Relaxed point defects in NbNaSSe (P-6m2)

Each is one defect in a periodic cell, named by the atoms that it adds and removes. Nearby atoms may have rearranged, and its site needn't be the most stable one. Unless it was free, the lattice is the bulk crystal's, which may come from another functional.

Nb in place of one Na atom (Na17Nb19S18Se18, charge -4, atomic moments summing to 1.6 μB), loosely relaxed in r2SCAN:
72
Lattice="10.4761 0 0 5.238 9.0725 0 0 0 14.4383" pbc="T T T"
Nb 8.697 0.961 0.02
Nb 5.233 7.278 0.121
S 3.51 2.016 1.534
S 6.97 2.015 1.543
S 8.735 5.014 1.54
S 12.219 5.018 1.545
S 5.238 5.097 1.512
S 10.477 8.039 1.528
S 10.467 2.057 1.589
S 13.788 8.047 1.638
S 7.165 8.051 1.596
Nb 5.247 9.003 2.566
Na 5.237 3.064 3.396
Na 10.476 6.049 3.431
Na 3.49 0.032 3.494
Na 6.978 0.032 3.507
Na 1.746 2.969 3.462
Na 8.727 2.969 3.483
Na 3.516 6.068 3.475
Na 6.953 6.079 3.466
Se 1.7 0.97 5.539
Se 8.772 0.969 5.542
Se 3.49 4.023 5.544
Se 5.237 7.108 5.541
Se 5.237 1.013 5.554
Se 6.98 4.023 5.55
Se 10.477 4.023 5.567
Se 8.731 7.05 5.571
Se 12.219 7.05 5.575
Nb 3.462 1.991 7.229
Nb 6.996 1.991 7.233
Nb 10.468 1.99 7.242
Nb 8.719 5.023 7.237
Nb 12.215 5.02 7.239
Nb 5.227 5.052 7.226
Nb 6.965 8.057 7.246
Nb 10.463 8.06 7.244
Nb 13.977 8.054 7.248
Se 1.742 0.998 8.93
Se 5.233 1.013 8.909
Se 8.732 0.997 8.928
Se 3.497 4.021 8.9
Se 6.976 4.023 8.901
Se 10.475 4.025 8.92
Se 5.239 7.047 8.929
Se 8.73 7.047 8.922
Se 12.221 7.046 8.923
Na 1.739 2.994 11.018
Na 5.242 3.023 11.016
Na 8.739 2.988 11.012
Na 3.512 6.029 11.026
Na 6.977 6.028 11.02
Na 10.478 6.038 11.015
Na 5.242 9.04 11.029
Na 8.722 9.064 11.024
Na 12.229 9.066 11.014
S 8.732 4.997 12.848
S 3.504 2.015 12.859
S 6.985 2.012 12.867
S 10.475 1.964 12.905
S 5.249 5.03 12.859
S 12.228 5.008 12.857
S 6.993 8.035 12.898
S 13.96 8.047 12.897
S 10.484 8.055 12.854
Nb 1.796 0.975 14.433
Nb 5.247 1.011 14.41
Nb 3.486 4.036 14.411
Nb 7.017 4.034 14.413
Nb 10.476 4.034 14.412
Nb 8.777 6.986 14.382
Nb 12.205 7.004 14.395

Nb in place of one Na atom (Na17Nb19S18Se18, charge +1, atomic moments summing to 2.5 μB), loosely relaxed in r2SCAN:
72
Lattice="10.4761 0 0 5.238 9.0725 0 0 0 14.4383" pbc="T T T"
Nb 1.753 1.012 0.002
Nb 5.241 1.008 0.012
Nb 8.73 1.015 0.002
Nb 3.493 4.035 0.012
Nb 6.99 4.035 0.013
Nb 10.48 4.033 0.039
Nb 5.244 7.051 0.002
Nb 8.732 7.06 0.039
Nb 12.228 7.061 0.039
S 3.492 2.014 1.545
S 6.983 2.014 1.544
S 5.238 5.037 1.544
S 10.476 1.933 1.59
S 8.722 5.034 1.568
S 12.229 5.036 1.566
S 6.914 8.102 1.59
S 10.477 8.07 1.565
S 14.037 8.102 1.587
Nb 0.01 0.009 3.489
Na 3.503 0.001 3.464
Na 6.979 0.002 3.463
Na 1.753 3.033 3.463
Na 5.24 3.025 3.457
Na 8.727 3.032 3.464
Na 3.492 6.043 3.464
Na 6.989 6.041 3.463
Na 10.478 6.049 3.473
Se 1.702 0.983 5.499
Se 5.244 1.005 5.521
Se 8.786 0.983 5.493
Se 3.492 4.038 5.52
Se 6.996 4.039 5.517
Se 10.482 4.038 5.538
Se 5.244 7.118 5.493
Se 8.737 7.06 5.538
Se 12.228 7.06 5.539
Nb 3.487 2.011 7.18
Nb 6.986 2.01 7.18
Nb 10.47 2.018 7.209
Nb 5.235 5.041 7.18
Nb 8.726 5.036 7.2
Nb 12.222 5.036 7.201
Nb 6.983 8.056 7.209
Nb 10.474 8.062 7.201
Nb 13.965 8.061 7.208
Se 5.246 1.025 8.849
Se 3.511 4.03 8.849
Se 6.977 4.028 8.848
Se 1.758 1.015 8.864
Se 8.73 1.016 8.866
Se 10.482 4.04 8.877
Se 5.244 7.051 8.866
Se 8.74 7.058 8.877
Se 12.227 7.059 8.876
Na 0.004 0.002 10.975
Na 3.504 0 10.968
Na 6.981 0.001 10.97
Na 1.753 3.033 10.969
Na 5.241 3.026 10.965
Na 8.73 3.035 10.97
Na 3.492 6.044 10.97
Na 6.994 6.042 10.969
Na 10.48 6.05 10.976
S 3.495 2.017 12.903
S 6.98 2.018 12.903
S 10.477 2.028 12.922
S 5.238 5.035 12.903
S 8.744 5.048 12.934
S 12.209 5.047 12.932
S 10.476 8.049 12.932
S 6.995 8.058 12.922
S 13.959 8.058 12.922

Nb in place of one Na atom (Na17Nb19S18Se18, charge -1, atomic moments summing to 2.4 μB), loosely relaxed in r2SCAN:
72
Lattice="10.4761 0 0 5.238 9.0725 0 0 0 14.4383" pbc="T T T"
Nb 1.743 0.985 0.033
Nb 8.739 0.996 0.009
Nb 3.486 4.029 -0.001
Nb 5.249 7.089 0.041
S 6.976 2.011 1.546
S 5.237 5.036 1.549
S 8.735 5.029 1.528
S 12.216 5.03 1.542
S 10.476 8.043 1.533
S 3.498 2.008 1.551
S 10.457 2.071 1.563
S 7.056 8.006 1.573
S 13.845 8.012 1.598
Nb 15.667 9.024 2.678
Na 3.463 0.011 3.497
Na 6.976 0.007 3.519
Na 1.747 2.978 3.496
Na 5.238 3.023 3.463
Na 8.722 2.99 3.497
Na 3.499 6.04 3.514
Na 6.965 6.041 3.499
Na 10.475 6.045 3.463
Se 8.777 0.983 5.538
Se 5.247 7.104 5.535
Se 1.715 0.983 5.554
Se 5.236 1.003 5.553
Se 3.49 4.026 5.551
Se 6.992 4.028 5.551
Se 10.481 4.029 5.561
Se 8.736 7.054 5.564
Se 12.221 7.051 5.567
Nb 3.475 1.998 7.221
Nb 6.991 1.994 7.215
Nb 10.472 2.003 7.234
Nb 5.232 5.044 7.211
Nb 8.726 5.03 7.23
Nb 12.219 5.029 7.232
Nb 6.978 8.057 7.234
Nb 10.472 8.056 7.234
Nb 13.971 8.058 7.226
Se 1.752 1.005 8.907
Se 5.244 1.014 8.892
Se 8.733 1.003 8.9
Se 3.506 4.028 8.888
Se 6.981 4.024 8.885
Se 10.48 4.031 8.907
Se 5.242 7.049 8.898
Se 8.736 7.051 8.907
Se 12.23 7.054 8.904
Na 1.75 3.007 10.982
Na 5.239 3.022 11.002
Na 8.738 3.008 10.986
Na 3.507 6.043 10.985
Na 6.983 6.041 10.988
Na 10.484 6.044 10.988
Na 5.245 9.06 10.978
Na 8.729 9.069 10.986
Na 12.237 9.07 10.987
S 3.482 2.003 12.903
S 6.984 2.011 12.908
S 10.483 1.987 12.904
S 5.239 5.044 12.912
S 8.732 5.021 12.88
S 12.237 5.017 12.87
S 6.982 8.057 12.903
S 10.485 8.071 12.873
S 13.984 8.057 12.905
Nb 5.24 0.999 14.437
Nb 6.99 4.029 14.435
Nb 10.497 4.044 14.419
Nb 8.766 7.038 14.404
Nb 12.209 7.02 14.402

Nb in place of one Na atom (Na17Nb19S18Se18, charge -3, atomic moments summing to 2.4 μB), loosely relaxed in r2SCAN:
72
Lattice="10.4761 0 0 5.238 9.0725 0 0 0 14.4383" pbc="T T T"
Nb 1.741 0.991 0.007
Nb 8.755 0.98 0.022
Nb 5.24 7.082 0.023
S 3.496 2.007 1.537
S 6.985 2.005 1.539
S 5.236 5.037 1.537
S 8.728 5.032 1.529
S 12.22 5.034 1.537
S 10.477 8.048 1.534
S 10.47 2.108 1.579
S 7.066 8.006 1.577
S 13.881 8.002 1.605
Nb 5.242 9.068 2.617
Na 5.239 3.022 3.425
Na 10.476 6.042 3.438
Na 3.464 0.009 3.48
Na 7.012 0.009 3.489
Na 1.746 2.982 3.477
Na 8.727 2.981 3.488
Na 3.523 6.056 3.489
Na 6.95 6.06 3.485
Se 1.703 0.975 5.549
Se 5.238 0.999 5.549
Se 8.772 0.974 5.553
Se 3.489 4.024 5.551
Se 6.984 4.023 5.56
Se 10.477 4.025 5.574
Se 8.73 7.049 5.574
Se 12.222 7.049 5.575
Se 5.238 7.098 5.557
Nb 3.466 1.989 7.227
Nb 6.99 1.99 7.231
Nb 10.47 1.996 7.247
Nb 5.227 5.044 7.228
Nb 8.722 5.024 7.241
Nb 12.214 5.024 7.242
Nb 6.97 8.057 7.247
Nb 10.467 8.055 7.241
Nb 13.971 8.054 7.248
Se 1.747 1.002 8.925
Se 5.235 1.01 8.902
Se 8.73 1.001 8.923
Se 3.498 4.018 8.898
Se 6.978 4.022 8.9
Se 10.476 4.028 8.922
Se 5.239 7.046 8.924
Se 8.732 7.049 8.92
Se 12.221 7.05 8.921
Na 6.992 0.001 11.008
Na 1.745 3.006 11.011
Na 5.24 3.019 11.014
Na 8.734 3.002 11.008
Na 3.502 6.039 11.008
Na 6.979 6.039 11.007
Na 10.478 6.044 11.014
Na 5.239 9.058 11.011
Na 8.727 9.07 11.01
S 3.494 2.01 12.872
S 6.993 2.013 12.878
S 10.476 1.991 12.896
S 5.245 5.037 12.874
S 8.721 5.019 12.858
S 12.236 5.028 12.863
S 6.983 8.055 12.89
S 10.484 8.068 12.859
S 13.971 8.056 12.896
Nb 5.245 1.002 14.417
Nb 3.495 4.032 14.417
Nb 6.998 4.036 14.417
Nb 10.48 4.056 14.398
Nb 8.761 7.028 14.391
Nb 12.211 7.035 14.402

Nb in place of one Se atom (Na18Nb19S18Se17, charge -1), loosely relaxed in r2SCAN:
72
Lattice="10.4761 0 0 5.238 9.0725 0 0 0 14.4383" pbc="T T T"
S 3.499 2.013 1.496
S 6.99 2.01 1.522
S 10.473 2.018 1.481
S 5.242 5.041 1.519
S 8.736 5.039 1.518
S 12.223 5.035 1.519
S 13.951 8.046 1.507
S 6.99 8.053 1.476
S 10.479 8.055 1.516
Na 15.704 9.063 3.29
Na 3.464 0.013 3.368
Na 1.746 2.966 3.398
Na 6.986 0.01 3.481
Na 5.235 3.021 3.453
Na 8.764 3.017 3.452
Na 3.5 6.034 3.478
Na 10.48 6.042 3.476
Na 6.996 6.081 3.45
Se 5.201 1.011 5.515
Se 8.817 1.016 5.524
Se 3.48 4 5.519
Se 7.009 4.043 5.541
Se 10.506 4.005 5.548
Se 5.287 7.109 5.527
Se 8.721 7.093 5.548
Se 12.236 7.061 5.538
Nb 1.601 0.867 5.844
Nb 6.99 1.998 7.205
Nb 5.227 5.043 7.209
Nb 12.232 5.022 7.212
Nb 8.762 5.054 7.228
Nb 10.471 8.077 7.211
Nb 13.986 8.067 7.205
Nb 3.552 2.051 7.282
Nb 10.351 2.106 7.359
Nb 7 7.862 7.38
Se 12.237 7.063 8.844
Se 1.745 0.999 8.892
Se 5.28 0.989 8.918
Se 8.674 0.965 8.948
Se 6.996 4.033 8.866
Se 3.497 4.078 8.922
Se 10.509 4.128 8.968
Se 5.161 7.017 8.962
Se 8.842 7.027 8.981
Na 3.482 0.014 10.949
Na 1.757 2.993 10.948
Na 5.251 3.027 10.939
Na 8.734 3.028 10.938
Na 6.994 6.042 10.938
Na 0.017 0.006 10.95
Na 13.941 6.043 11.002
Na 10.524 6.059 11.032
Na 12.211 9.049 10.994
S 3.505 2.015 12.862
S 6.986 2.021 12.873
S 10.47 2.012 12.854
S 5.247 5.03 12.871
S 8.727 5.03 12.87
S 12.232 5.022 12.875
S 6.985 8.051 12.85
S 10.475 8.068 12.875
S 13.965 8.059 12.871
Nb 1.751 1.003 14.39
Nb 5.247 1.009 14.41
Nb 8.733 1.008 14.403
Nb 3.502 4.028 14.409
Nb 6.991 4.031 14.419
Nb 10.481 4.027 14.402
Nb 12.217 7.045 14.405
Nb 5.244 7.053 14.4
Nb 8.733 7.054 14.401

Nb in place of one Se atom (Na18Nb19S18Se17, charge -3), loosely relaxed in r2SCAN:
72
Lattice="10.4761 0 0 5.238 9.0725 0 0 0 14.4383" pbc="T T T"
S 3.488 2.008 1.531
S 6.999 2.015 1.527
S 10.48 2.029 1.481
S 5.254 5.045 1.528
S 8.741 5.044 1.512
S 12.224 5.014 1.529
S 13.927 8.039 1.496
S 7.001 8.057 1.477
S 10.464 8.067 1.535
Na 15.66 9.044 3.196
Na 6.963 0.022 3.489
Na 5.248 3.018 3.5
Na 8.794 3.044 3.468
Na 3.509 6.02 3.484
Na 7.03 6.093 3.473
Na 10.522 6.053 3.459
Na 3.365 0.049 3.563
Na 1.733 2.865 3.584
Se 5.216 0.983 5.511
Se 8.837 1.037 5.481
Se 3.484 4.027 5.51
Se 7.036 4.058 5.539
Se 10.502 4.086 5.545
Se 8.81 7.032 5.53
Se 12.28 7.079 5.515
Se 5.329 7.152 5.511
Nb 1.127 0.633 5.919
Nb 3.408 1.971 7.138
Nb 7.006 2.008 7.208
Nb 5.261 5.054 7.214
Nb 12.235 5.078 7.222
Nb 10.517 8.017 7.23
Nb 13.995 8.096 7.189
Nb 8.802 5.081 7.268
Nb 10.288 2.264 7.374
Nb 7.167 7.763 7.376
Se 1.676 0.961 8.779
Se 5.209 1.027 8.837
Se 3.512 4 8.846
Se 6.99 4.027 8.901
Se 5.218 7.022 8.949
Se 12.304 7.091 8.88
Se 8.67 1 8.964
Se 10.556 4.185 9.056
Se 8.919 7.028 9.083
Na 3.462 0.047 10.899
Na 6.931 0.007 10.937
Na 1.778 2.964 10.893
Na 5.248 3.021 10.913
Na 8.756 3.051 10.92
Na 3.492 5.998 10.936
Na 7.018 6.045 10.919
Na 15.708 9.066 10.914
Na 10.576 6.088 11.081
S 10.481 2.009 12.84
S 6.984 8.059 12.84
S 3.507 2.021 12.867
S 6.98 2.021 12.863
S 5.247 5.028 12.874
S 8.732 5.033 12.867
S 12.253 5.009 12.874
S 13.952 8.05 12.859
S 10.477 8.093 12.878
Nb 1.754 1.006 14.392
Nb 5.24 1.016 14.422
Nb 8.729 1.011 14.394
Nb 3.505 4.024 14.426
Nb 6.996 4.029 14.419
Nb 10.491 4.023 14.394
Nb 12.201 7.032 14.404
Nb 5.244 7.057 14.398
Nb 8.738 7.067 14.395

Nb in place of one Se atom (Na18Nb19S18Se17, charge -2, atomic moments summing to 0.8 μB), loosely relaxed in r2SCAN:
72
Lattice="10.4761 0 0 5.238 9.0725 0 0 0 14.4383" pbc="T T T"
S 3.493 2.008 1.523
S 7.001 2.016 1.525
S 10.48 2.03 1.477
S 5.252 5.045 1.525
S 8.744 5.042 1.51
S 12.222 5.021 1.523
S 13.93 8.035 1.494
S 7.005 8.053 1.477
S 10.465 8.064 1.525
Na 15.666 9.041 3.184
Na 3.382 0.049 3.546
Na 6.971 0.018 3.48
Na 1.742 2.888 3.545
Na 5.251 3.024 3.488
Na 8.79 3.041 3.463
Na 3.503 6.019 3.474
Na 7.032 6.083 3.462
Na 10.509 6.057 3.464
Se 5.229 0.997 5.508
Se 8.861 1.032 5.498
Se 3.483 4.021 5.506
Se 7.035 4.056 5.546
Se 5.324 7.146 5.497
Se 12.275 7.077 5.522
Se 10.503 4.07 5.552
Se 8.785 7.044 5.552
Nb 1.16 0.666 5.885
Nb 3.429 1.977 7.15
Nb 7.015 2.004 7.206
Nb 5.247 5.057 7.205
Nb 12.241 5.062 7.22
Nb 10.514 8.053 7.219
Nb 14.008 8.08 7.196
Nb 8.795 5.072 7.27
Nb 10.296 2.249 7.398
Nb 7.096 7.769 7.394
Se 1.69 0.967 8.8
Se 5.222 1.031 8.843
Se 3.512 3.999 8.849
Se 6.985 4.028 8.885
Se 12.289 7.088 8.867
Se 8.672 0.989 8.969
Se 5.194 7.003 8.965
Se 10.553 4.193 9.054
Se 8.907 7.039 9.054
Na 3.464 0.044 10.911
Na 1.774 2.965 10.906
Na 5.256 3.023 10.927
Na 8.755 3.047 10.926
Na 7.018 6.044 10.927
Na 5.235 9.065 10.927
Na 6.934 0.001 10.95
Na 3.474 5.995 10.951
Na 10.559 6.093 11.08
S 10.479 2.008 12.845
S 6.986 8.059 12.844
S 3.509 2.018 12.87
S 6.987 2.021 12.872
S 5.247 5.03 12.874
S 8.73 5.032 12.867
S 12.249 5.012 12.875
S 10.475 8.092 12.878
S 13.956 8.05 12.862
Nb 1.755 1.005 14.393
Nb 5.246 1.017 14.421
Nb 8.736 1.006 14.397
Nb 3.506 4.023 14.422
Nb 6.996 4.034 14.418
Nb 10.488 4.026 14.394
Nb 12.204 7.039 14.401
Nb 5.246 7.055 14.399
Nb 8.736 7.061 14.395

Nb in place of one S atom (Na18Nb19S17Se18, charge +1), loosely relaxed in r2SCAN:
72
Lattice="10.4761 0 0 5.238 9.0725 0 0 0 14.4383" pbc="T T T"
Nb 8.715 7.048 -0.001
S 3.446 2.018 1.526
S 7.016 2.019 1.53
Nb 10.506 2.02 1.524
S 5.243 5.046 1.546
S 8.75 4.984 1.518
S 12.199 4.992 1.524
S 6.948 8.11 1.519
S 10.467 8.054 1.541
S 13.989 8.093 1.529
Na 3.486 0.002 3.47
Na 6.984 0.002 3.466
Na 5.237 3.011 3.456
Na 10.476 6.031 3.476
Na 7.002 6.057 3.459
Na 13.953 6.056 3.46
Na 1.918 3.124 3.664
Na 8.559 3.111 3.656
Na 5.23 8.879 3.662
Se 5.241 1.015 5.54
Se 8.73 7.058 5.541
Se 12.227 7.058 5.541
Se 1.742 1.013 5.556
Se 8.738 1.013 5.558
Se 10.477 4.026 5.557
Se 3.536 4.058 5.594
Se 6.946 4.057 5.592
Se 5.24 7.012 5.593
Nb 3.486 2.004 7.221
Nb 6.976 2.005 7.222
Nb 10.469 2.011 7.23
Nb 8.726 5.038 7.222
Nb 12.212 5.039 7.222
Nb 6.981 8.059 7.224
Nb 10.47 8.061 7.207
Nb 13.956 8.06 7.223
Nb 5.233 5.034 7.272
Se 1.754 1.007 8.891
Se 5.24 1.002 8.884
Se 8.727 1.007 8.892
Se 3.478 4.025 8.9
Se 7.004 4.024 8.901
Se 10.478 4.042 8.891
Se 5.24 7.076 8.901
Se 8.743 7.064 8.882
Se 12.215 7.063 8.883
Na 0 0 10.941
Na 5.242 3.046 10.917
Na 8.734 3.021 10.941
Na 12.218 3.023 10.938
Na 3.509 6.042 10.918
Na 6.973 6.041 10.91
Na 3.495 0.001 10.965
Na 10.477 6.05 10.965
Na 12.217 9.071 10.967
S 10.473 2.013 12.804
S 3.54 2.067 12.865
S 6.937 2.054 12.87
S 5.241 5.046 12.91
S 8.663 5.061 12.861
S 12.287 5.055 12.866
S 6.971 7.998 12.858
S 13.975 8.007 12.867
S 10.467 8.057 12.913
Nb 1.788 0.986 14.315
Nb 8.705 0.995 14.335
Nb 10.476 4.075 14.317
Nb 5.236 1.019 14.434
Nb 3.512 4.044 14.436
Nb 6.973 4.036 14.432
Nb 12.232 7.049 14.434
Nb 5.236 7.052 14.43

Nb in place of one S atom (Na18Nb19S17Se18, charge -1, atomic moments summing to 1.4 μB), loosely relaxed in r2SCAN:
72
Lattice="10.4761 0 0 5.238 9.0725 0 0 0 14.4383" pbc="T T T"
Nb 5.224 1.002 0.012
Nb 3.454 4.014 0.018
Nb 6.922 4.035 0.002
Nb 5.201 7.017 0.004
Nb 12.205 7.058 0.011
Nb 8.739 1.022 0.103
Nb 11.158 2.419 1.201
S 8.663 5.086 1.501
S 6.984 7.991 1.504
S 10.42 8.036 1.539
S 3.353 2.004 1.583
S 6.965 2.027 1.594
S 12.138 4.935 1.577
S 5.179 5.016 1.568
S 13.961 8.055 1.592
Na 6.968 0 3.443
Na 10.472 0.083 3.383
Na 8.789 2.991 3.377
Na 10.432 6.031 3.445
Na 8.687 9.056 3.446
Na 5.24 3.005 3.453
Na 6.95 6.033 3.454
Na 13.947 6.074 3.453
Na 1.857 3.102 3.84
Se 1.748 0.992 5.6
Se 5.227 1.016 5.561
Se 8.734 1.021 5.563
Se 6.997 4.043 5.572
Se 3.554 4.078 5.614
Se 10.454 4.056 5.601
Se 5.246 7.078 5.571
Se 8.722 7.061 5.574
Se 12.216 7.058 5.561
Nb 6.976 2.008 7.232
Nb 10.467 2.017 7.249
Nb 10.467 8.066 7.234
Nb 13.952 8.073 7.231
Nb 3.488 2.022 7.254
Nb 8.722 5.045 7.258
Nb 12.219 5.045 7.253
Nb 5.258 5.06 7.263
Nb 6.978 8.065 7.257
Se 1.746 1.025 8.929
Se 5.241 1.01 8.908
Se 8.726 1.014 8.911
Se 3.506 4.05 8.926
Se 7.002 4.009 8.91
Se 10.483 4.037 8.929
Se 5.219 7.098 8.91
Se 8.74 7.071 8.916
Se 12.218 7.071 8.907
Na 6.885 5.999 10.852
Na 6.977 0.002 11.017
Na 5.293 3.019 10.993
Na 10.438 6.056 11.006
Na 13.989 6.115 10.991
Na 8.713 9.048 11.008
Na 10.458 0.068 11.056
Na 1.761 3.041 11.052
Na 8.77 2.983 11.055
S 8.522 5.069 12.738
S 6.9 7.882 12.739
S 3.576 2.024 12.829
S 12.269 5.12 12.828
S 6.999 1.996 12.942
S 5.164 5.007 12.914
S 10.484 8.075 12.888
S 13.951 8.1 12.94
S 10.533 2.054 13.094
Nb 10.348 4.38 14.248
Nb 1.973 0.735 14.254
Nb 8.675 7.033 14.361

Nb in place of one S atom (Na18Nb19S17Se18, charge -3), loosely relaxed in r2SCAN:
72
Lattice="10.4761 0 0 5.238 9.0725 0 0 0 14.4383" pbc="T T T"
Nb 3.478 4.016 0.016
Nb 8.792 1.039 0.099
Nb 11.267 2.48 1.115
S 8.62 5.105 1.5
S 6.983 7.948 1.493
S 10.416 8.027 1.535
S 3.376 1.991 1.58
S 6.983 2.032 1.565
S 12.151 4.949 1.578
S 5.185 5.012 1.559
S 13.98 8.053 1.566
Na 10.512 0.182 3.246
Na 8.9 2.965 3.243
Na 5.244 2.989 3.404
Na 6.927 6.024 3.445
Na 10.424 5.989 3.398
Na 13.942 6.07 3.413
Na 8.654 9.051 3.398
Na 12.213 9.071 3.384
Na 1.83 3.07 3.821
Se 8.738 1.013 5.548
Se 1.748 0.975 5.608
Se 5.225 1.004 5.553
Se 7 4.03 5.565
Se 10.449 4.046 5.606
Se 3.552 4.067 5.604
Se 8.718 7.049 5.574
Se 12.211 7.049 5.554
Se 5.244 7.074 5.567
Nb 6.976 1.995 7.227
Nb 10.469 2.012 7.248
Nb 10.462 8.055 7.233
Nb 13.95 8.066 7.228
Nb 3.486 2.01 7.255
Nb 8.722 5.028 7.265
Nb 12.214 5.032 7.254
Nb 5.26 5.054 7.261
Nb 6.973 8.057 7.267
Se 1.744 1.019 8.941
Se 5.241 0.998 8.908
Se 8.727 1.006 8.913
Se 3.507 4.041 8.926
Se 6.996 3.989 8.911
Se 10.484 4.026 8.942
Se 5.207 7.089 8.914
Se 8.739 7.06 8.923
Se 12.215 7.063 8.907
Na 6.857 5.974 10.85
Na 5.294 2.991 11.023
Na 10.433 6.041 11.047
Na 13.959 6.107 11.027
Na 8.703 9.032 11.043
Na 12.216 9.071 11.035
Na 10.45 0.071 11.092
Na 1.772 3.036 11.091
Na 8.78 2.965 11.092
S 8.509 5.064 12.692
S 6.893 7.861 12.694
S 3.565 2.003 12.823
S 12.244 5.099 12.838
S 7.01 1.981 12.932
S 5.15 4.991 12.864
S 10.493 8.073 12.872
S 13.947 8.101 12.927
S 10.55 2.057 13.096
Nb 1.95 0.672 14.257
Nb 10.271 4.375 14.265
Nb 8.661 7.016 14.332
Nb 5.212 1 14.435
Nb 6.917 4.063 14.406
Nb 5.219 6.987 14.407
Nb 12.202 7.042 14.436

Nb in place of one S atom (Na18Nb19S17Se18, charge -2, atomic moments summing to 0.5 μB), loosely relaxed in r2SCAN:
72
Lattice="10.4761 0 0 5.238 9.0725 0 0 0 14.4383" pbc="T T T"
Nb 3.463 4.013 0.016
Nb 8.772 1.03 0.102
Nb 11.253 2.465 1.144
S 8.623 5.104 1.508
S 6.984 7.942 1.507
S 10.42 8.03 1.53
S 3.378 1.992 1.585
S 6.977 2.029 1.572
S 12.147 4.948 1.583
S 5.179 5.008 1.558
S 13.975 8.048 1.571
Na 10.5 0.127 3.269
Na 8.851 2.983 3.268
Na 5.25 2.991 3.419
Na 10.422 6.014 3.408
Na 13.946 6.074 3.423
Na 8.675 9.039 3.41
Na 12.214 9.068 3.395
Na 6.927 6.018 3.454
Na 1.865 3.09 3.823
Se 5.228 1.005 5.55
Se 8.738 1.014 5.545
Se 12.213 7.051 5.55
Se 1.747 0.98 5.59
Se 7.001 4.029 5.563
Se 10.452 4.047 5.589
Se 3.556 4.069 5.604
Se 5.243 7.075 5.564
Se 8.721 7.051 5.568
Nb 3.489 2.012 7.245
Nb 6.978 1.996 7.221
Nb 10.467 2.009 7.239
Nb 12.219 5.036 7.244
Nb 10.465 8.057 7.226
Nb 13.95 8.067 7.221
Nb 8.722 5.035 7.251
Nb 5.26 5.052 7.254
Nb 6.977 8.057 7.252
Se 1.746 1.018 8.923
Se 5.24 1 8.9
Se 8.728 1.007 8.904
Se 3.507 4.041 8.917
Se 7.001 3.994 8.902
Se 10.485 4.028 8.923
Se 5.214 7.09 8.903
Se 8.74 7.062 8.911
Se 12.217 7.062 8.899
Na 6.86 5.976 10.851
Na 5.287 2.992 11.015
Na 10.433 6.041 11.033
Na 13.963 6.106 11.015
Na 8.703 9.035 11.032
Na 12.218 9.071 11.024
Na 10.454 0.068 11.083
Na 1.77 3.037 11.079
Na 8.778 2.971 11.082
S 8.514 5.065 12.708
S 6.898 7.864 12.707
S 3.556 1.999 12.839
S 12.24 5.101 12.843
S 7.008 1.984 12.932
S 5.148 4.989 12.876
S 10.491 8.071 12.87
S 13.95 8.099 12.928
S 10.547 2.057 13.112
Nb 1.938 0.672 14.277
Nb 10.279 4.371 14.279
Nb 8.668 7.022 14.343
Nb 5.228 0.99 14.435
Nb 6.915 4.055 14.416
Nb 5.219 6.988 14.416
Nb 12.202 7.056 14.435

Se in place of one Na atom (Na17Nb18S18Se19, charge -1), loosely relaxed in r2SCAN:
72
Lattice="10.4761 0 0 5.238 9.0725 0 0 0 14.4383" pbc="T T T"
S 10.471 2.05 1.345
S 13.935 8.057 1.347
S 3.465 2.017 1.5
S 6.978 2.022 1.46
S 12.215 5.044 1.501
S 5.227 5.066 1.499
S 8.721 5.068 1.488
S 6.94 8.097 1.455
S 10.445 8.058 1.492
Na 12.039 2.811 3.446
Na 5.204 3.048 3.429
Na 8.686 3.117 3.371
Na 6.915 6.197 3.446
Na 14.07 6.321 3.445
Na 12.122 9.069 3.37
Na 3.334 0.001 3.453
Na 10.514 6.032 3.474
Se 9.51 0.559 3.742
Se 5.288 0.996 5.566
Se 3.527 4.027 5.581
Se 7.032 4.017 5.565
Se 10.52 3.981 5.608
Se 8.767 7.042 5.581
Se 12.294 7.059 5.608
Se 1.799 1.004 5.675
Se 5.284 7.024 5.672
Se 8.872 0.923 5.912
Nb 3.549 1.988 7.273
Nb 6.996 2.016 7.273
Nb 5.292 5.003 7.274
Nb 8.77 5.006 7.253
Nb 12.247 5.024 7.262
Nb 7.026 8.04 7.293
Nb 10.516 8.046 7.252
Nb 10.592 2.023 7.377
Nb 14.023 7.948 7.376
Se 5.29 0.983 8.929
Se 3.535 4.02 8.924
Se 7.04 4.019 8.933
Se 8.789 7.031 8.92
Se 1.849 0.98 8.987
Se 8.765 0.994 8.985
Se 10.518 4.066 8.966
Se 5.328 6.998 8.99
Se 12.217 7.019 8.965
Na 6.986 -0.001 10.983
Na 1.774 3.029 10.963
Na 5.246 3.026 10.951
Na 8.735 3.026 10.981
Na 3.507 6.035 10.961
Na 7.018 6.033 10.993
Na 10.479 6.049 11.021
Na 5.258 9.067 10.965
Na 8.764 9.06 10.991
S 3.5 2.035 12.847
S 6.948 2.036 12.833
S 10.478 2.038 12.786
S 5.227 5.031 12.848
S 12.232 5.037 12.837
S 6.976 8.07 12.823
S 13.949 8.055 12.788
S 8.707 5.052 12.85
S 10.452 8.077 12.852
Nb 1.74 1.026 14.346
Nb 8.719 1.021 14.317
Nb 10.476 4.059 14.349
Nb 5.225 7.065 14.349
Nb 12.202 7.053 14.349
Nb 5.225 1.02 14.39
Nb 3.488 4.043 14.399
Nb 6.969 4.045 14.389
Nb 8.701 7.076 14.382
